Relaxed structures from a DFT study of interstitial Cl at the 30° Shockley partial in Ge (Fd-3m)

They can include metastable forms and reference structures, such as a clean host or a free molecule. Learned potentials proposed many of the starting structures, and made any amorphous part.

The defect in the dipole's cell (ClGe576, charge -1), relaxed in r2SCAN:
577
Lattice="21.4749 -19.7064 0.976 20.3655 19.7064 -0.8394 0 0 16.0607" pbc="T T T"
Ge 12.506 6.932 -0.277
Ge 12.525 9.416 -0.324
Ge 28.773 10.256 -0.285
Ge 17.227 6.14 -0.154
Ge 26.49 6.972 -0.205
Ge 26.473 9.419 -0.203
Ge 14.865 10.226 -0.191
Ge 14.905 12.694 -0.155
Ge 17.279 3.683 -0.09
Ge 24.187 6.145 -0.145
Ge 19.547 6.958 -0.13
Ge 19.532 9.416 -0.136
Ge 21.849 10.236 -0.139
Ge 21.862 12.694 -0.102
Ge 17.24 13.516 -0.096
Ge 24.174 13.518 -0.138
Ge 24.214 15.974 -0.064
Ge 17.308 15.976 -0.007
Ge 19.642 16.811 0.001
Ge 15.197 0.402 0.076
Ge 12.933 -0.433 0.163
Ge 12.969 -2.902 0.292
Ge 26.876 -2.84 0.265
Ge 29.326 -6.948 0.431
Ge 10.749 -6.301 0.461
Ge 10.742 -3.895 0.463
Ge 8.413 -7.021 0.584
Ge 31.706 -6.204 0.576
Ge 6.148 -2.893 0.708
Ge 6.202 -0.41 0.881
Ge 3.947 0.429 0.981
Ge 32.021 -3.817 1.107
Ge 34.307 -2.888 1.116
Ge 41.295 -0.423 1.119
Ge 39.007 0.416 1.185
Ge 4.23 2.887 1.197
Ge 6.598 3.685 1.274
Ge 34.302 -0.4 1.402
Ge 6.647 6.152 1.367
Ge 34.563 3.766 1.497
Ge 34.582 6.205 1.537
Ge 8.998 6.934 1.584
Ge 32.262 2.985 1.695
Ge 29.958 7.01 1.657
Ge 29.944 9.449 1.689
Ge 11.367 10.227 1.678
Ge 9.598 -0.652 1.799
Ge 11.436 2.806 1.758
Ge 13.754 3.664 1.842
Ge 27.707 3.701 1.82
Ge 13.714 6.129 1.758
Ge 27.666 6.156 1.781
Ge 16.043 6.951 1.84
Ge 16.039 9.414 1.83
Ge 25.314 10.234 1.815
Ge 25.318 12.682 1.848
Ge 18.457 2.86 1.938
Ge 25.413 2.873 1.904
Ge 20.766 3.682 1.936
Ge 20.712 6.137 1.884
Ge 23.023 6.959 1.865
Ge 23.005 9.413 1.862
Ge 18.366 10.234 1.872
Ge 18.391 12.695 1.913
Ge 20.713 13.52 1.919
Ge 23.241 -0.416 2.038
Ge 30.112 -0.407 1.958
Ge 25.538 0.418 1.99
Ge 20.769 15.978 2.002
Ge 23.087 16.811 1.969
Ge 16.283 -0.422 2.135
Ge 11.748 0.381 2.145
Ge 18.581 0.407 2.085
Ge 18.759 -16.817 2.193
Ge 21.082 -15.988 2.169
Ge 21.134 -13.529 2.245
Ge 21.059 -3.693 2.195
Ge 16.416 -2.878 2.222
Ge 23.368 -2.87 2.195
Ge 16.523 -12.689 2.306
Ge 23.461 -12.712 2.26
Ge 23.477 -10.251 2.289
Ge 16.523 -10.24 2.33
Ge 18.834 -9.422 2.288
Ge 25.807 -9.439 2.34
Ge 18.811 -6.968 2.275
Ge 25.794 -6.975 2.315
Ge 14.172 -6.166 2.348
Ge 21.123 -6.148 2.261
Ge 14.126 -3.714 2.295
Ge 28.084 -3.697 2.31
Ge 28.126 -6.158 2.413
Ge 9.584 -3.008 2.438
Ge 32.255 0.627 2.351
Ge 30.498 -10.286 2.518
Ge 11.896 -9.46 2.453
Ge 11.882 -7.022 2.48
Ge 32.887 -7.003 2.643
Ge 7.259 -6.215 2.612
Ge 30.383 -2.809 2.573
Ge 7.281 -3.777 2.66
Ge 35.241 -6.2 2.844
Ge 7.574 0.376 2.805
Ge 37.732 -2.899 3.04
Ge 2.832 -0.424 2.983
Ge 0.547 0.417 3.048
Ge 35.426 -3.75 3.067
Ge 37.915 -0.431 3.204
Ge 35.66 0.41 3.306
Ge 7.798 2.825 3.263
Ge 35.704 2.892 3.454
Ge 10.175 6.073 3.63
Ge 33.428 7.012 3.563
Ge 10.169 3.578 3.695
Ge 31.099 3.878 3.666
Ge 31.093 6.286 3.675
Ge 12.515 6.918 3.746
Ge 12.532 9.397 3.715
Ge 28.789 10.239 3.727
Ge 28.867 2.891 3.822
Ge 26.503 6.973 3.798
Ge 26.479 9.423 3.806
Ge 14.869 10.215 3.838
Ge 28.898 0.419 3.93
Ge 14.948 2.85 3.893
Ge 21.945 2.864 3.948
Ge 17.27 3.675 3.927
Ge 24.246 3.69 3.911
Ge 17.219 6.134 3.864
Ge 24.197 6.144 3.865
Ge 19.539 6.955 3.885
Ge 19.53 9.414 3.879
Ge 21.848 10.238 3.875
Ge 14.906 12.681 3.888
Ge 21.868 12.696 3.912
Ge 17.24 13.509 3.935
Ge 24.184 13.522 3.874
Ge 24.234 15.979 3.946
Ge 26.633 -0.413 4.041
Ge 22.083 0.41 4.045
Ge 19.659 16.807 4.048
Ge 19.787 -0.415 4.078
Ge 15.068 0.398 4.123
Ge 17.345 15.968 4.064
Ge 22.215 -16.818 4.169
Ge 17.638 -15.978 4.229
Ge 24.554 -15.991 4.19
Ge 17.588 -3.698 4.227
Ge 24.547 -3.697 4.223
Ge 19.887 -2.87 4.191
Ge 12.762 -0.459 4.241
Ge 17.671 -13.522 4.293
Ge 24.616 -13.53 4.271
Ge 19.985 -12.702 4.263
Ge 26.956 -12.72 4.34
Ge 19.991 -10.245 4.291
Ge 15.366 -9.424 4.348
Ge 22.31 -9.429 4.293
Ge 15.344 -6.974 4.342
Ge 22.289 -6.971 4.277
Ge 17.648 -6.151 4.284
Ge 24.61 -6.155 4.305
Ge 12.97 -2.905 4.314
Ge 26.859 -2.86 4.263
Ge 13.067 -10.264 4.428
Ge 26.984 -10.251 4.362
Ge 29.341 -6.959 4.445
Ge 29.325 -9.441 4.496
Ge 10.701 -6.172 4.485
Ge 10.683 -3.71 4.495
Ge 8.409 -7.021 4.6
Ge 31.684 -6.116 4.582
Ge 31.722 -3.623 4.571
Ge 6.191 -2.923 4.714
Ge 6.399 -0.458 4.827
Ge 4.096 0.408 4.947
Ge 32.315 0.63 4.912
Ge 34.118 -2.864 4.964
Ge 41.241 -0.425 5.19
Ge 4.25 2.877 5.201
Ge 34.459 -0.419 5.277
Ge 38.958 0.419 5.269
Ge 6.61 3.675 5.271
Ge 6.655 6.145 5.372
Ge 34.584 3.779 5.478
Ge 34.59 6.216 5.546
Ge 32.29 2.987 5.577
Ge 9.001 6.933 5.597
Ge 29.951 7.021 5.72
Ge 29.943 9.456 5.729
Ge 11.352 10.255 5.683
Ge 11.402 2.789 5.792
Ge 27.696 3.715 5.823
Ge 13.705 6.111 5.786
Ge 27.657 6.167 5.8
Ge 25.311 10.236 5.823
Ge 30.249 -0.368 5.859
Ge 18.459 2.862 5.949
Ge 25.406 2.874 5.923
Ge 13.736 3.642 5.867
Ge 20.767 3.684 5.944
Ge 20.713 6.139 5.894
Ge 16.037 6.938 5.862
Ge 23.023 6.96 5.872
Ge 16.041 9.4 5.852
Ge 23.003 9.413 5.874
Ge 18.368 10.225 5.891
Ge 18.398 12.685 5.932
Ge 25.311 12.681 5.866
Ge 20.721 13.515 5.935
Ge 25.503 0.419 6.045
Ge 20.796 15.973 6.027
Ge 23.111 16.81 5.986
Ge 16.317 -0.424 6.098
Ge 23.214 -0.416 6.083
Ge 18.604 0.408 6.063
Ge 18.756 -16.814 6.222
Ge 21.079 -15.984 6.195
Ge 21.052 -3.693 6.21
Ge 16.42 -2.879 6.227
Ge 23.357 -2.87 6.205
Ge 21.132 -13.526 6.264
Ge 16.53 -12.683 6.315
Ge 23.457 -12.705 6.28
Ge 16.526 -10.235 6.345
Ge 23.479 -10.244 6.304
Ge 18.836 -9.42 6.305
Ge 18.808 -6.966 6.294
Ge 25.804 -6.963 6.326
Ge 21.119 -6.148 6.277
Ge 14.132 -3.716 6.315
Ge 28.1 -3.663 6.298
Ge 11.574 0.357 6.269
Ge 11.897 -9.462 6.44
Ge 25.809 -9.429 6.356
Ge 11.887 -7.026 6.442
Ge 14.179 -6.169 6.355
Ge 28.136 -6.133 6.411
Ge 30.424 -2.785 6.426
Ge 30.497 -10.289 6.532
Ge 32.855 -6.968 6.628
Ge 7.251 -6.22 6.633
Ge 9.551 -2.997 6.588
Ge 7.258 -3.785 6.709
Ge 35.198 -6.166 6.849
Ge 2.903 -0.423 6.945
Ge 7.386 0.412 6.931
Ge 35.256 -3.696 6.985
Ge 37.612 -2.888 7.025
Ge 0.618 0.418 7.024
Ge 9.526 -0.646 7.264
Ge 37.753 -0.416 7.256
Ge 7.76 2.845 7.298
Ge 35.452 0.453 7.371
Ge 35.656 2.918 7.473
Ge 10.166 6.077 7.65
Ge 33.431 7.018 7.575
Ge 10.148 3.585 7.721
Ge 31.15 3.714 7.659
Ge 31.137 6.173 7.678
Ge 12.523 9.409 7.714
Ge 28.772 10.259 7.741
Ge 28.857 2.916 7.823
Ge 12.505 6.928 7.761
Ge 26.481 6.989 7.803
Ge 26.468 9.431 7.817
Ge 14.861 10.227 7.843
Ge 29.055 0.471 7.869
Ge 14.964 2.849 7.907
Ge 17.279 3.68 7.942
Ge 24.231 3.695 7.92
Ge 17.228 6.137 7.882
Ge 24.183 6.148 7.879
Ge 19.548 6.956 7.902
Ge 19.534 9.413 7.899
Ge 21.851 10.234 7.893
Ge 14.895 12.697 7.875
Ge 21.865 12.691 7.932
Ge 17.232 13.516 7.936
Ge 24.177 13.516 7.895
Ge 26.752 -0.401 8.016
Ge 21.932 2.865 7.962
Ge 17.299 15.978 8.034
Ge 24.221 15.971 7.974
Ge 19.636 16.81 8.04
Ge 19.73 -0.418 8.102
Ge 15.197 0.401 8.107
Ge 22.023 0.41 8.063
Ge 22.233 -16.817 8.179
Ge 17.614 -15.982 8.248
Ge 24.569 -15.991 8.196
Ge 17.576 -3.695 8.243
Ge 24.546 -3.688 8.225
Ge 19.874 -2.872 8.204
Ge 26.862 -2.855 8.249
Ge 12.932 -0.431 8.194
Ge 17.66 -13.523 8.311
Ge 24.623 -13.531 8.279
Ge 19.978 -12.704 8.281
Ge 26.963 -12.726 8.349
Ge 19.992 -10.246 8.307
Ge 22.311 -9.427 8.308
Ge 22.294 -6.968 8.289
Ge 17.638 -6.15 8.301
Ge 24.614 -6.148 8.313
Ge 12.97 -2.901 8.322
Ge 26.986 -10.254 8.372
Ge 13.051 -10.243 8.444
Ge 15.361 -9.428 8.364
Ge 15.333 -6.978 8.36
Ge 29.332 -6.951 8.448
Ge 29.322 -9.436 8.507
Ge 10.75 -6.3 8.491
Ge 10.743 -3.894 8.493
Ge 31.691 -3.593 8.458
Ge 8.414 -7.019 8.613
Ge 31.666 -6.089 8.578
Ge 6.153 -2.895 8.743
Ge 6.203 -0.412 8.915
Ge 34.051 -2.838 8.978
Ge 3.947 0.427 9.016
Ge 41.295 -0.425 9.156
Ge 39.009 0.418 9.221
Ge 4.229 2.885 9.228
Ge 6.595 3.685 9.306
Ge 34.278 -0.383 9.388
Ge 6.645 6.15 9.396
Ge 34.562 3.776 9.521
Ge 34.584 6.213 9.565
Ge 8.994 6.936 9.616
Ge 32.253 3.018 9.713
Ge 29.954 7.023 9.683
Ge 29.944 9.459 9.717
Ge 11.349 10.26 9.689
Ge 9.599 -0.653 9.831
Ge 11.434 2.806 9.792
Ge 27.674 3.766 9.809
Ge 13.714 6.129 9.792
Ge 27.649 6.203 9.794
Ge 25.316 10.232 9.846
Ge 25.401 2.882 9.923
Ge 13.753 3.664 9.877
Ge 20.713 6.136 9.916
Ge 16.042 6.953 9.873
Ge 23.025 6.958 9.895
Ge 16.038 9.416 9.86
Ge 23.007 9.412 9.894
Ge 18.365 10.235 9.904
Ge 18.388 12.696 9.941
Ge 25.32 12.679 9.88
Ge 30.08 -0.359 9.951
Ge 25.51 0.424 9.988
Ge 18.457 2.86 9.971
Ge 20.766 3.681 9.966
Ge 20.711 13.519 9.95
Ge 20.764 15.978 10.037
Ge 23.084 16.809 10.004
Ge 23.22 -0.412 10.055
Ge 18.581 0.406 10.116
Ge 18.762 -16.816 10.226
Ge 21.083 -15.987 10.202
Ge 21.046 -3.692 10.219
Ge 23.348 -2.867 10.203
Ge 16.282 -0.422 10.167
Ge 11.749 0.382 10.177
Ge 21.135 -13.529 10.276
Ge 16.525 -12.684 10.335
Ge 23.461 -12.711 10.291
Ge 23.477 -10.25 10.318
Ge 18.835 -9.42 10.318
Ge 18.81 -6.966 10.305
Ge 25.791 -6.971 10.338
Ge 21.122 -6.148 10.288
Ge 14.127 -3.712 10.326
Ge 28.056 -3.678 10.291
Ge 16.418 -2.877 10.254
Ge 30.364 -2.797 10.318
Ge 32.238 0.661 10.332
Ge 16.525 -10.236 10.36
Ge 25.805 -9.436 10.366
Ge 14.174 -6.164 10.379
Ge 28.118 -6.144 10.417
Ge 30.495 -10.286 10.541
Ge 11.897 -9.456 10.483
Ge 11.884 -7.019 10.511
Ge 9.588 -3.009 10.47
Ge 32.854 -6.961 10.615
Ge 7.261 -6.217 10.644
Ge 7.286 -3.779 10.694
Ge 35.2 -6.168 10.845
Ge 7.575 0.376 10.836
Ge 35.254 -3.705 10.961
Ge 37.618 -2.895 11.025
Ge 2.831 -0.426 11.017
Ge 0.547 0.417 11.081
Ge 37.887 -0.435 11.224
Ge 35.627 0.404 11.323
Ge 7.798 2.825 11.292
Ge 35.691 2.888 11.478
Ge 33.43 7.018 11.592
Ge 10.167 3.58 11.728
Ge 31.094 3.905 11.687
Ge 10.175 6.075 11.658
Ge 31.091 6.308 11.703
Ge 12.524 9.415 11.722
Ge 28.793 0.573 11.816
Ge 28.824 3.005 11.805
Ge 12.511 6.932 11.772
Ge 26.501 6.978 11.835
Ge 26.479 9.426 11.842
Ge 28.79 10.239 11.76
Ge 14.95 2.85 11.926
Ge 24.245 3.692 11.939
Ge 17.22 6.135 11.895
Ge 24.197 6.146 11.897
Ge 19.541 6.955 11.917
Ge 19.531 9.414 11.91
Ge 14.859 10.234 11.856
Ge 21.85 10.236 11.906
Ge 14.89 12.706 11.886
Ge 21.869 12.695 11.941
Ge 24.185 13.518 11.906
Ge 26.591 -0.389 12.042
Ge 21.945 2.865 11.98
Ge 17.271 3.675 11.96
Ge 17.227 13.518 11.954
Ge 24.236 15.976 11.977
Ge 19.786 -0.415 12.111
Ge 22.082 0.41 12.075
Ge 17.28 15.978 12.052
Ge 19.615 16.81 12.061
Ge 22.215 -16.819 12.201
Ge 24.553 -15.991 12.221
Ge 24.51 -3.693 12.232
Ge 19.89 -2.869 12.225
Ge 26.809 -2.847 12.233
Ge 15.071 0.399 12.157
Ge 17.629 -15.981 12.256
Ge 17.668 -13.524 12.323
Ge 24.615 -13.531 12.301
Ge 19.983 -12.703 12.293
Ge 19.991 -10.245 12.322
Ge 22.311 -9.429 12.323
Ge 22.288 -6.97 12.307
Ge 24.609 -6.152 12.329
Ge 17.65 -6.15 12.315
Ge 17.59 -3.697 12.26
Ge 31.718 -3.62 12.309
Ge 12.973 -2.904 12.346
Ge 12.764 -0.459 12.273
Ge 26.955 -12.721 12.369
Ge 26.981 -10.251 12.388
Ge 15.368 -9.42 12.379
Ge 15.346 -6.972 12.373
Ge 29.326 -6.958 12.448
Ge 13.07 -10.259 12.459
Ge 29.32 -9.441 12.519
Ge 10.702 -6.172 12.517
Ge 10.686 -3.71 12.527
Ge 8.411 -7.021 12.633
Ge 31.657 -6.102 12.569
Ge 6.192 -2.924 12.744
Ge 6.4 -0.459 12.858
Ge 32.285 0.651 12.88
Ge 34.072 -2.853 12.966
Ge 4.099 0.408 12.977
Ge 41.228 -0.425 13.214
Ge 4.252 2.877 13.23
Ge 34.415 -0.418 13.298
Ge 38.941 0.415 13.289
Ge 6.612 3.677 13.3
Ge 6.656 6.147 13.4
Ge 34.576 3.774 13.504
Ge 32.278 2.992 13.594
Ge 34.588 6.212 13.576
Ge 9.002 6.936 13.625
Ge 30.093 -0.164 13.706
Ge 11.349 10.267 13.699
Ge 30.087 -2.594 13.758
Ge 11.405 2.789 13.82
Ge 13.704 6.117 13.808
Ge 27.657 6.171 13.842
Ge 29.953 7.019 13.757
Ge 29.944 9.455 13.764
Ge 13.735 3.647 13.896
Ge 27.694 3.72 13.866
Ge 20.716 6.138 13.927
Ge 16.035 6.946 13.887
Ge 23.026 6.958 13.907
Ge 16.037 9.411 13.87
Ge 23.005 9.411 13.907
Ge 18.365 10.231 13.917
Ge 25.313 10.23 13.863
Ge 25.313 12.677 13.9
Ge 18.463 2.861 13.982
Ge 25.404 2.88 13.956
Ge 20.771 3.683 13.98
Ge 18.393 12.692 13.951
Ge 20.717 13.518 13.959
Ge 20.778 15.976 14.037
Ge 23.098 16.812 14.006
Ge 16.321 -0.424 14.131
Ge 23.212 -0.415 14.117
Ge 18.609 0.408 14.098
Ge 25.498 0.425 14.073
Ge 18.747 -16.818 14.249
Ge 21.073 -15.986 14.224
Ge 21.058 -3.692 14.247
Ge 23.366 -2.869 14.244
Ge 21.13 -13.527 14.295
Ge 16.527 -12.685 14.345
Ge 23.457 -12.705 14.309
Ge 23.478 -10.244 14.335
Ge 18.835 -9.42 14.336
Ge 18.809 -6.966 14.326
Ge 21.121 -6.148 14.309
Ge 14.134 -3.716 14.348
Ge 27.964 -3.679 14.302
Ge 16.423 -2.879 14.261
Ge 11.576 0.357 14.301
Ge 16.525 -10.236 14.375
Ge 25.81 -9.43 14.384
Ge 25.8 -6.963 14.357
Ge 14.179 -6.168 14.387
Ge 28.14 -6.146 14.43
Ge 11.897 -9.463 14.472
Ge 11.888 -7.026 14.474
Ge 30.496 -10.283 14.555
Ge 32.868 -6.947 14.616
Ge 9.551 -2.998 14.618
Ge 7.252 -6.222 14.665
Ge 7.259 -3.786 14.74
Ge 35.211 -6.167 14.874
Ge 35.235 -3.703 15.003
Ge 37.596 -2.887 15.048
Ge 2.901 -0.421 14.971
Ge 0.614 0.419 15.047
Ge 7.388 0.413 14.96
Ge 9.527 -0.646 15.293
Ge 37.737 -0.416 15.28
Ge 7.763 2.847 15.326
Ge 35.425 0.433 15.404
Cl 31.685 -2.233 15.471
Ge 35.641 2.904 15.506
Ge 33.431 7.011 15.607
Ge 10.151 3.586 15.748
Ge 31.158 3.692 15.697
Ge 10.168 6.079 15.676
Ge 31.139 6.158 15.714
Ge 29.055 0.431 15.909
Ge 14.966 2.85 15.934
Ge 28.868 2.887 15.861
Ge 21.938 2.863 15.998
Ge 24.239 3.691 15.962
Ge 19.739 -0.418 16.138
Ge 26.744 -0.394 16.053
Ge 22.035 0.408 16.106
Ge 22.232 -16.816 16.207
Ge 24.569 -15.991 16.224
Ge 19.881 -2.871 16.242
Ge 17.603 -15.99 16.276
Ge 17.654 -13.529 16.34
Ge 24.624 -13.529 16.309
Ge 19.974 -12.708 16.311
Ge 19.99 -10.248 16.338
Ge 22.311 -9.429 16.34
Ge 22.295 -6.968 16.322
Ge 17.638 -6.151 16.333
Ge 24.619 -6.15 16.349
Ge 17.581 -3.696 16.277
Ge 24.558 -3.69 16.272
Ge 26.966 -12.725 16.379
Ge 26.987 -10.252 16.404
Ge 15.36 -9.43 16.395
Ge 15.333 -6.98 16.391
Ge 13.05 -10.248 16.475
Ge 29.329 -9.437 16.536
